Relaxed surfaces of La3Th9Te3Sb13 (R3)

Miller indices refer to the conventional cell with roughly a = 13.4 Å, c = 16.4 Å. A slab's termination, or an adsorbate's site, needn't be the most stable one. Unless it was free, the lattice is the bulk crystal's, which may come from another functional.

A (10-11) slab (12 La, 52 Sb, 12 Te and 36 Th atoms), relaxed in r2SCAN+rVV10 with the first 62 atoms held:
112
Lattice="9.4753 0 0 -0.0367 18.9506 0 0 0 34.6046" pbc="T T F"
Sb 1.563 6.37 12.514
Sb 7.791 7.806 12.521
Sb 1.545 15.845 12.514
Sb 7.772 17.281 12.521
Th 4.678 7.062 13.012
Th 4.66 16.537 13.012
Sb 3.951 0.683 13.369
Sb 5.476 3.953 13.383
Sb 3.933 10.158 13.369
Sb 5.457 13.429 13.383
La 2.332 3.528 14.138
La 2.314 13.003 14.138
Th 6.998 1.133 14.176
Th 6.98 10.608 14.176
Te 0.651 0.653 14.848
Te 0.633 10.128 14.848
Sb 8.641 3.95 14.875
Sb 8.623 13.425 14.875
Th 9.442 6.998 15.327
Th 9.424 16.474 15.327
Sb 3.086 6.311 15.79
Sb 6.348 7.792 15.766
Sb 3.068 15.786 15.79
Sb 6.33 17.268 15.766
Th 5.9 4.698 16.474
La 3.505 9.415 16.533
Th 5.882 14.173 16.474
La 3.486 18.89 16.533
Sb 6.305 1.59 17.295
Te 3.103 3.109 17.309
Sb 6.287 11.066 17.295
Te 3.085 12.585 17.309
La 9.408 2.332 17.721
La 9.389 11.807 17.721
Sb 8.646 5.474 18.146
Sb 0.657 8.643 18.145
Sb 8.628 14.949 18.146
Sb 0.638 18.118 18.145
Th 2.26 5.904 18.896
Th 7.034 8.285 18.884
Th 2.241 15.38 18.896
Th 7.016 17.76 18.884
Te 5.4 5.411 19.615
Te 5.382 14.886 19.615
Sb 3.925 8.654 19.676
Sb 3.906 18.129 19.676
Th 4.687 2.269 20.107
Th 4.668 11.744 20.107
Sb 1.578 3.089 20.508
Sb 1.56 12.564 20.508
Sb 7.78 1.56 20.56
Sb 7.762 11.035 20.56
Th 1.101 9.444 21.194
Th 1.083 18.919 21.194
Th 8.271 4.676 21.253
Th 8.253 14.151 21.253
Sb 1.545 6.351 21.989
Sb 7.772 7.787 21.996
Sb 1.526 15.826 21.989
Sb 7.754 17.263 21.996
Th 4.66 7.043 22.488
Th 4.642 16.519 22.488
Te 3.257 12.803 7.834
Sb 6.117 1.373 7.898
La 9.045 2.246 8.358
La 0.263 11.954 8.384
Sb 0.587 8.79 8.623
Sb 8.774 15.222 8.586
Sb 0.605 17.867 8.572
Sb 8.754 5.447 8.652
Th 2.395 15.427 9.541
Th 6.914 17.755 9.508
Th 2.226 6.178 9.552
Th 7.096 8.039 9.558
Te 5.335 5.389 10.099
Sb 3.998 8.785 10.093
Te 5.487 14.933 10.189
Sb 3.847 18.153 10.198
Th 4.79 2.217 10.626
Sb 1.698 3.09 10.744
Th 4.575 11.868 10.661
Sb 7.663 11.081 10.823
Sb 1.546 12.63 11.128
Sb 7.832 1.534 11.168
Th 1.165 0.004 11.705
Th 8.277 4.652 11.719
Th 1.135 9.501 11.674
Th 8.245 14.178 11.754
Sb 5.383 3.924 22.797
Sb 3.93 10.1 22.83
Sb 5.394 13.436 22.772
Sb 3.979 0.669 22.858
La 2.238 3.415 23.653
Th 7.022 1.231 23.791
Th 6.932 10.722 23.846
La 2.321 12.865 23.793
Sb 8.591 3.994 24.486
Th 9.387 6.966 24.539
Te 0.608 10.056 24.546
Sb 8.609 13.466 24.505
Th 9.405 16.448 24.536
Te 0.675 0.596 24.576
Sb 6.477 7.922 25.399
Sb 2.901 15.651 25.425
Sb 6.495 17.432 25.368
Sb 2.863 6.035 25.463
Th 5.764 4.924 25.64
Th 5.787 14.42 25.642
La 3.532 9.107 25.805
La 3.614 18.674 25.818
Sb 5.031 11.662 26.416
Te 5.516 2.085 26.683

A (10-11) slab (6 La, 26 Sb, 6 Te and 18 Th atoms), relaxed in r2SCAN+rVV10 with the first 31 atoms held:
56
Lattice="9.4753 0 0 -0.0183 9.4753 0 0 0 34.1785" pbc="T T F"
Sb 1.581 6.388 12.088
Sb 7.809 7.824 12.095
Th 4.697 7.08 12.586
Sb 3.97 0.701 12.943
Sb 5.494 3.972 12.957
La 2.35 3.546 13.712
Th 7.017 1.151 13.75
Te 0.67 0.671 14.422
Sb 8.66 3.968 14.449
Th 9.46 7.017 14.901
Sb 6.367 7.811 15.34
Sb 3.104 6.329 15.364
Th 5.918 4.717 16.048
La 3.523 9.433 16.107
Sb 6.323 1.609 16.869
Te 3.122 3.128 16.883
La 9.426 2.35 17.295
Sb 8.664 5.492 17.72
Sb 0.675 8.661 17.719
Th 2.278 5.923 18.47
Th 7.053 8.303 18.457
Te 5.418 5.429 19.189
Sb 3.943 8.672 19.249
Th 4.705 2.287 19.681
Sb 7.798 1.578 20.134
Sb 1.596 3.108 20.082
Th 8.289 4.694 20.827
Th 1.119 9.463 20.768
Sb 1.563 6.37 21.563
Sb 7.791 7.806 21.57
Th 4.678 7.062 22.062
La 9.375 2.354 8.029
Sb 8.79 5.44 8.168
Sb 0.58 8.78 8.152
Th 2.234 6.23 9.131
Th 7.126 8.01 9.138
Te 5.332 5.35 9.581
Sb 4.04 8.819 9.613
Th 4.721 2.318 10.4
Sb 1.712 3.186 10.424
Sb 7.734 1.527 10.545
Th 1.194 0.052 11.212
Th 8.274 4.684 11.264
Sb 3.997 0.689 22.429
Sb 5.407 3.926 22.388
Th 7.07 1.174 23.296
La 2.258 3.47 23.313
Te 0.689 0.579 24.077
Sb 8.596 4.007 24.06
Th 9.431 6.982 24.117
Sb 2.961 6.324 24.885
Sb 6.497 7.837 24.909
Th 5.717 4.81 25.293
La 3.728 9.351 25.459
Sb 6.079 1.891 26.465
Te 3.454 2.936 26.492

A (10-14) slab (9 La, 39 Sb, 9 Te and 27 Th atoms), relaxed in r2SCAN+rVV10 with the first 36 atoms held:
84
Lattice="13.4131 0 0 0 16.4223 0 0 0 27.1801" pbc="T T F"
Te 0 2.351 11.533
Te 0 10.579 11.485
Sb 6.707 6.45 11.554
Sb 11.099 7.805 11.634
Te 6.707 14.632 11.636
Sb 9.008 3.75 11.702
Sb 8.98 11.914 11.696
Sb 11.16 16.016 11.682
Sb 3.38 9.546 12.248
Sb 3.335 1.363 12.306
Sb 3.393 5.402 12.285
Sb 3.367 13.655 12.309
Th 5.892 3.411 12.718
Th 5.849 11.618 12.742
La 0.841 7.538 12.764
Th 0.874 15.747 12.775
Sb 7.772 0.947 13.619
Sb 12.33 5.043 13.603
Sb 7.718 9.162 13.61
Sb 12.347 13.327 13.581
Th 10.862 2.065 13.741
Th 9.26 6.252 13.72
La 10.877 10.307 13.74
Th 9.278 14.419 13.73
Th 1.677 3.492 14.244
Th 4.967 7.582 14.188
La 1.695 11.681 14.225
Th 4.992 15.819 14.223
Te 6.707 5.112 15.347
Sb 0 0.983 15.416
Te 6.707 13.307 15.395
Sb 4.392 2.338 15.496
Te 0 9.165 15.498
Sb 4.454 10.549 15.544
Sb 2.274 6.447 15.558
Sb 2.302 14.705 15.564
Sb 1.909 1.241 7.922
Sb 4.854 4.872 8.015
Sb 2.054 9.374 7.959
Sb 10.298 2.781 8.402
Sb 9.995 6.934 8.382
Sb 10.313 10.877 8.443
Sb 10.026 15.059 8.379
La 7.9 12.853 8.895
Th 12.482 0.587 8.96
Th 7.878 4.828 9.01
Th 12.543 8.782 8.964
Sb 5.668 2.456 9.568
Sb 0.981 6.228 9.626
Sb 5.68 10.511 9.597
Sb 0.993 14.403 9.642
Th 3.946 7.524 9.794
La 3.828 15.946 9.81
Th 2.613 3.478 9.861
Th 2.6 11.572 9.961
La 8.481 0.829 10.319
Th 11.659 4.914 10.366
Th 8.438 9.023 10.386
Th 11.636 13.126 10.379
Sb 10.014 12.204 16.068
Sb 10.162 4.037 16.416
Sb 10.03 16.299 16.386
Sb 10.017 8.165 16.545
Th 12.671 6.18 16.606
Th 7.421 10.215 16.604
La 7.411 1.994 16.705
Th 12.638 14.291 16.74
Th 2.55 0.769 17.449
Th 2.512 8.96 17.463
Th 4.264 13.035 17.484
La 4.194 4.821 17.568
Sb 1.087 3.694 17.714
Sb 5.494 7.809 17.713
Sb 1.277 11.886 17.768
Sb 5.547 15.921 17.76
Th 11.953 1.89 17.861
La 8.126 6.02 18.009
Th 11.887 10.461 18.004
Th 8.401 14.004 18.039
Sb 6.543 11.799 19.148
Te 0.063 7.912 19.189
Te 6.569 3.658 19.326
Sb 11.078 13.122 19.343
Te 0.231 16.129 19.263

A (10-14) slab (9 La, 39 Sb, 9 Te and 27 Th atoms), relaxed in r2SCAN+rVV10 with the first 36 atoms held:
84
Lattice="13.4131 0 0 0 16.4223 0 0 0 27.1801" pbc="T T F"
Te 0 2.351 11.533
Te 0 10.579 11.485
Sb 6.707 6.45 11.554
Sb 11.099 7.805 11.634
Te 6.707 14.632 11.636
Sb 9.008 3.75 11.702
Sb 8.98 11.914 11.696
Sb 11.16 16.016 11.682
Sb 3.38 9.546 12.248
Sb 3.335 1.363 12.306
Sb 3.393 5.402 12.285
Sb 3.367 13.655 12.309
Th 5.892 3.411 12.718
Th 5.849 11.618 12.742
La 0.841 7.538 12.764
Th 0.874 15.747 12.775
Sb 7.772 0.947 13.619
Sb 12.33 5.043 13.603
Sb 7.718 9.162 13.61
Sb 12.347 13.327 13.581
Th 10.862 2.065 13.741
Th 9.26 6.252 13.72
La 10.877 10.307 13.74
Th 9.278 14.419 13.73
Th 1.677 3.492 14.244
Th 4.967 7.582 14.188
La 1.695 11.681 14.225
Th 4.992 15.819 14.223
Te 6.707 5.112 15.347
Sb 0 0.983 15.416
Te 6.707 13.307 15.395
Sb 4.392 2.338 15.496
Te 0 9.165 15.498
Sb 4.454 10.549 15.544
Sb 2.274 6.447 15.558
Sb 2.302 14.705 15.564
Sb 1.944 1.252 7.938
Sb 4.796 5.378 7.871
Sb 1.945 9.488 7.906
Sb 10.275 2.774 8.4
Sb 9.91 6.851 8.436
Sb 10.07 15.04 8.361
Sb 10.296 10.859 8.462
La 7.911 12.87 8.887
Th 12.494 0.629 8.955
Th 7.642 4.752 8.984
Th 12.514 8.744 8.956
Sb 5.668 10.571 9.598
Sb 5.768 2.229 9.712
Th 2.859 3.575 9.678
Sb 0.966 6.228 9.659
Th 3.901 7.631 9.704
Sb 0.997 14.438 9.662
La 3.89 15.956 9.831
Th 2.575 11.59 9.957
La 8.512 0.799 10.32
Th 11.631 4.891 10.349
Th 8.418 9.005 10.377
Th 11.643 13.125 10.364
Sb 10.018 12.196 16.072
Sb 10.17 4.024 16.444
Sb 10.025 16.286 16.409
Th 12.663 6.174 16.6
Sb 10.012 8.156 16.561
Th 7.422 10.206 16.601
La 7.409 1.981 16.71
Th 12.632 14.283 16.735
Th 2.568 0.765 17.451
Th 2.522 8.959 17.465
Th 4.256 13.036 17.494
La 4.188 4.822 17.575
Sb 1.086 3.687 17.722
Sb 5.495 7.801 17.725
Sb 1.273 11.881 17.786
Sb 5.548 15.913 17.783
Th 11.96 1.874 17.868
La 8.124 6.001 18.014
Th 11.886 10.444 18.014
Th 8.395 13.983 18.048
Te 0.076 7.9 19.189
Sb 6.526 11.783 19.152
Te 6.554 3.644 19.333
Sb 11.073 13.103 19.348
Te 0.243 16.11 19.264

A (12-32) slab (9 La, 39 Sb, 9 Te and 27 Th atoms), relaxed in r2SCAN+rVV10 with the first 36 atoms held:
84
Lattice="13.3871 0 0 -0.026 16.4223 0 0 0 27.2165" pbc="T T F"
Te 7.641 0.388 11.633
Sb 5.612 12.758 11.639
Sb 5.606 4.55 11.69
Te 7.67 8.616 11.657
Sb 3.332 1.744 11.8
Sb 10.008 5.928 11.757
Sb 3.327 10.001 11.772
Sb 9.968 14.067 11.761
La 8.322 3.43 13.002
Th 4.942 7.5 13.049
Th 8.303 11.643 13.036
Th 4.93 15.666 13.028
Th 0.795 8.862 13.417
Th 0.826 0.626 13.456
Th 12.495 4.824 13.456
Th 12.439 13.031 13.481
Te 11.113 1.808 13.644
Sb 11.028 9.99 13.603
Sb 2.207 14.109 13.575
Sb 2.23 5.898 13.652
Th 4.165 3.43 14.426
La 4.144 11.61 14.437
Th 9.178 7.478 14.467
La 9.139 15.711 14.473
Sb 6.607 1.42 14.941
Sb 6.666 9.603 14.931
Sb 6.626 5.564 14.971
Sb 6.647 13.734 14.961
Te 0.977 3.138 15.527
Sb 12.306 7.28 15.508
Te 0.922 11.333 15.503
Sb 3.315 0.451 15.627
Sb 10.021 4.524 15.642
Sb 3.275 8.589 15.63
Sb 12.273 15.495 15.559
Sb 10 12.688 15.669
Sb 3.484 3.133 7.929
Sb 9.789 7.209 7.937
Sb 12.189 10.236 7.864
Sb 9.857 15.302 7.927
Sb 3.569 11.62 7.99
La 1.594 9.318 9.059
Th 11.484 12.945 9.209
Th 1.893 0.899 9.273
Th 11.388 4.994 9.265
Sb 8.791 3.192 9.356
Te 4.547 7.349 9.355
Sb 4.479 15.545 9.521
Sb 8.724 11.364 9.575
Th 7.56 14.294 9.644
Th 5.748 2.076 9.693
Th 7.537 6.09 9.68
Th 5.694 10.305 9.681
Th 10.83 8.996 10.398
La 10.726 0.615 10.45
La 2.561 4.828 10.525
Th 2.621 13.021 10.587
Sb 13.269 2.846 10.792
Sb 0 6.963 10.816
Sb 0.064 15.127 10.751
Sb 13.367 11.12 11.16
Th 11.674 10.117 16.845
Th 11.723 1.99 16.879
Th 1.502 6.096 16.868
La 1.568 14.319 16.88
Th 5.967 7.425 17.227
Th 7.494 11.695 17.197
Th 7.19 3.319 17.413
Th 6.068 15.73 17.44
Sb 4.213 4.677 17.479
Sb 9.023 0.637 17.628
Sb 8.891 8.835 17.588
Te 4.374 12.686 17.767
Th 2.372 2.1 18.224
Th 10.917 14.522 18.216
La 10.856 6.194 18.307
La 2.065 10.38 18.288
Sb 0.055 0.065 18.804
Sb 13.233 4.105 18.789
Sb 0.011 8.185 18.792
Sb 13.015 12.344 18.797
Sb 5.244 1.525 19.291
Te 7.711 5.714 19.286
Te 7.998 13.786 19.36

A (3-2-12) slab (9 La, 39 Sb, 9 Te and 27 Th atoms), relaxed in r2SCAN+rVV10 with the first 36 atoms held:
84
Lattice="13.3871 0 0 0.026 16.4223 0 0 0 27.2865" pbc="T T F"
Sb 8.926 2.357 11.69
Sb 11.054 6.432 11.686
Sb 8.949 10.496 11.715
Te 11.139 14.614 11.727
Sb 13.366 0.926 11.799
Sb 6.692 5.051 11.765
Sb 13.345 9.141 11.841
Sb 6.633 13.261 11.795
Th 11.649 3.393 12.974
Th 11.662 11.599 13.024
La 8.348 15.761 13.042
Th 8.329 7.519 13.055
La 2.472 2.046 13.499
La 4.17 6.187 13.492
Th 2.511 10.255 13.477
Th 4.191 14.419 13.517
Te 0.948 5.09 13.586
Sb 5.638 9.208 13.638
Te 1.003 13.284 13.611
Sb 5.606 0.95 13.659
Th 7.519 3.451 14.42
Th 7.514 11.707 14.431
Th 12.465 7.563 14.511
Th 12.521 15.799 14.508
Sb 10.026 5.386 14.92
Sb 9.994 9.53 14.913
Sb 10.008 1.347 14.98
Sb 10.047 13.639 14.955
Te 4.419 3.669 15.597
Sb 2.233 7.835 15.559
Sb 13.386 10.528 15.635
Sb 4.361 11.91 15.556
Sb 2.256 15.973 15.585
Sb 13.301 2.317 15.664
Sb 6.673 6.403 15.668
Sb 6.652 14.618 15.711
Sb 2.291 13.186 7.851
Sb 13.21 16.034 7.896
Sb 6.869 3.648 8.038
Sb 13.158 7.762 7.995
Sb 6.728 11.672 8.026
La 1.526 10.311 9.108
Th 4.965 13.94 9.165
Th 1.324 1.803 9.264
Th 5.218 5.916 9.281
Te 7.856 7.74 9.405
Te 7.659 15.985 9.381
Sb 12.215 3.701 9.533
La 10.818 0.711 9.638
La 9.071 13.01 9.641
Th 9.208 4.794 9.718
Th 10.985 8.983 9.745
Sb 12.155 11.861 9.658
Th 0.815 14.308 10.347
Th 0.679 6.269 10.505
Th 5.896 2.033 10.61
Th 5.964 10.262 10.649
Sb 3.213 3.989 10.656
Sb 3.448 8.111 10.748
Sb 3.451 16.311 10.8
Sb 3.348 12.167 11.165
Th 4.897 8.924 16.803
Th 4.855 0.725 16.854
La 1.725 4.855 16.912
Th 1.676 13.1 16.858
Th 9.485 15.868 17.247
La 10.899 11.581 17.294
Te 7.565 2.144 17.522
Th 10.589 3.566 17.495
Sb 12.387 6.266 17.565
La 9.43 7.632 17.597
Sb 12.361 14.509 17.578
Te 7.592 10.642 17.708
Th 0.847 0.704 18.235
Th 5.372 12.923 18.208
Th 5.725 4.781 18.291
Th 0.882 8.744 18.261
Sb 3.131 10.882 18.788
Sb 3.245 2.641 18.86
Sb 3.514 6.889 18.856
Sb 3.36 15.078 18.851
Sb 11.242 1.093 19.224
Sb 8.598 5.227 19.334
Te 11.52 9.538 19.52
